Relaxed structures: Cmcm YGe(001) on P-43m Cu3TaSe4(110)

4 cells of YGe(001) on 2 of Cu3TaSe4(110), with [1-10] along [001]; the film is strained by +1.1% and −3.3% in the plane and +1.1% along its normal. The learned potential PET-MAD placed the film on the substrate, for up to three pairs of terminations. DFT then relaxed up to 6 Å on each side of the interface, with the rest of the substrate held and the rest of the film rigid, and the same atoms of each slab alone.

The interface (30 Cu, 24 Ge, 40 Se, 10 Ta and 24 Y atoms), relaxed in r2SCAN+rVV10:
128
Lattice="5.6194 0 0 0 15.894 0 0 0 44.8" pbc="T T F"
Se 4.286 4.203 6.867
Se 4.286 12.15 6.867
Cu 3.056 6.09 7.364
Cu 3.056 14.037 7.364
Se 1.407 2.013 8.816
Ta 2.814 3.965 8.832
Se 1.407 9.96 8.816
Ta 2.814 11.912 8.832
Cu 0.009 3.996 8.885
Cu 0.009 11.943 8.885
Se 1.389 6.023 8.979
Se 1.389 13.97 8.979
Cu 2.747 1.962 10.837
Se 4.204 3.929 10.848
Cu 2.747 9.909 10.837
Se 4.204 11.876 10.848
Se 4.221 0.001 10.857
Cu 2.856 5.931 10.905
Se 4.221 7.948 10.857
Cu 2.856 13.878 10.905
Cu 0 0 12.852
Ta 2.81 0 12.852
Se 1.397 1.998 12.852
Se 1.397 5.949 12.852
Cu 0 7.947 12.852
Ta 2.81 7.947 12.852
Se 1.397 9.945 12.852
Se 1.397 13.896 12.852
Se 4.222 0 14.849
Cu 2.81 1.987 14.838
Se 4.222 3.974 14.828
Cu 2.81 5.96 14.838
Se 4.222 7.947 14.849
Cu 2.81 9.934 14.838
Se 4.222 11.921 14.828
Cu 2.81 13.907 14.838
Se 1.397 1.976 16.825
Cu 0 3.974 16.825
Ta 2.81 3.974 16.825
Se 1.397 5.971 16.825
Se 1.397 9.923 16.825
Cu 0 11.921 16.825
Ta 2.81 11.921 16.825
Se 1.397 13.918 16.825
Se 4.222 0 18.801
Cu 2.81 1.987 18.812
Se 4.222 3.974 18.823
Cu 2.81 5.96 18.812
Se 4.222 7.947 18.801
Cu 2.81 9.934 18.812
Se 4.222 11.921 18.823
Cu 2.81 13.907 18.812
Cu 0 0 20.799
Ta 2.81 0 20.799
Se 1.397 1.998 20.799
Se 1.397 5.949 20.799
Cu 0 7.947 20.799
Ta 2.81 7.947 20.799
Se 1.397 9.945 20.799
Se 1.397 13.896 20.799
Se 4.294 11.764 22.621
Cu 3.042 13.79 22.634
Se 4.22 0.022 22.798
Cu 2.718 5.983 22.845
Se 4.221 7.911 22.794
Cu 2.808 9.906 22.766
Cu 2.633 1.923 22.911
Se 3.906 3.936 22.951
Cu 0.347 11.91 24.267
Se 1.725 13.883 24.613
Se 0.999 2.085 24.716
Cu 5.465 4.205 24.677
Se 1.292 6.175 24.735
Se 1.434 9.855 24.747
Ta 3.014 11.796 24.82
Ta 2.544 4.082 25.095
Se 4.863 13 26.165
Se 4.335 5.077 26.605
Cu 1.589 1.784 26.966
Cu 2.576 13.602 26.952
Y 2.417 6.888 27.457
Y 0.653 10.803 27.479
Ge 3.384 11.264 27.452
Y 4.276 2.597 27.828
Ge 1.407 3.967 27.847
Ge 5.373 7.979 27.814
Ge 2.868 15.854 27.803
Y 0.045 14.931 27.926
Y 5.506 5.698 29.683
Ge 1.287 8.575 29.747
Y 4.016 9.66 29.814
Y 2.752 13.548 29.814
Ge 4.209 0.56 29.928
Y 1.383 1.702 29.868
Ge 2.8 4.545 29.858
Ge 0.01 12.519 29.876
Ge 1.163 3.92 31.811
Y 2.629 6.771 31.804
Ge 5.332 7.847 31.805
Y 1.241 10.734 31.832
Ge 3.972 11.82 31.829
Y 5.488 14.668 31.849
Y 4.079 2.786 31.862
Ge 2.555 15.777 31.884
Ge 4.24 0.588 33.827
Y 1.344 1.696 33.843
Ge 2.835 4.562 33.827
Y 5.558 5.67 33.843
Ge 1.43 8.535 33.827
Y 4.154 9.644 33.843
Ge 0.025 12.509 33.827
Y 2.749 13.617 33.843
Y 4.054 2.767 35.876
Ge 1.152 3.88 35.879
Y 2.65 6.741 35.876
Ge 5.367 7.853 35.879
Y 1.245 10.714 35.876
Ge 3.962 11.827 35.879
Y 5.459 14.688 35.876
Ge 2.557 15.8 35.879
Ge 4.033 0.478 37.895
Y 1.357 1.712 37.858
Ge 2.628 4.452 37.895
Y 5.572 5.686 37.858
Ge 1.223 8.425 37.895
Y 4.167 9.659 37.858
Ge 5.438 12.399 37.895
Y 2.762 13.633 37.858

The strained slab of Cmcm YGe(001) alone (24 Ge and 24 Y atoms), relaxed in r2SCAN+rVV10:
48
Lattice="5.6194 0 0 0 15.894 0 0 0 24" pbc="T T F"
Ge 1.266 3.935 6.933
Ge 5.481 7.909 6.933
Ge 4.076 11.883 6.933
Ge 2.671 15.856 6.933
Y 3.955 2.694 7.002
Y 2.55 6.667 7.002
Y 1.145 10.641 7.002
Y 5.36 14.614 7.002
Ge 4.1 0.5 8.963
Y 1.227 1.643 8.967
Ge 2.695 4.474 8.963
Y 5.441 5.617 8.967
Ge 1.291 8.447 8.963
Y 4.037 9.59 8.967
Ge 5.505 12.421 8.963
Y 2.632 13.564 8.967
Y 3.945 2.703 10.995
Ge 1.012 3.811 11.004
Y 2.54 6.676 10.995
Ge 5.226 7.785 11.004
Y 1.135 10.65 10.995
Ge 3.821 11.758 11.004
Y 5.35 14.623 10.995
Ge 2.416 15.732 11.004
Ge 4.104 0.513 12.976
Y 1.208 1.621 12.992
Ge 2.699 4.487 12.976
Y 5.423 5.595 12.992
Ge 1.294 8.46 12.976
Y 4.018 9.569 12.992
Ge 5.509 12.433 12.976
Y 2.613 13.542 12.992
Y 3.919 2.692 15.026
Ge 1.017 3.805 15.029
Y 2.514 6.666 15.026
Ge 5.231 7.778 15.029
Y 1.109 10.639 15.026
Ge 3.826 11.752 15.029
Y 5.324 14.613 15.026
Ge 2.421 15.725 15.029
Ge 3.897 0.403 17.044
Y 1.222 1.637 17.007
Ge 2.492 4.377 17.044
Y 5.436 5.611 17.007
Ge 1.088 8.35 17.044
Y 4.031 9.584 17.007
Ge 5.302 12.324 17.044
Y 2.627 13.558 17.007
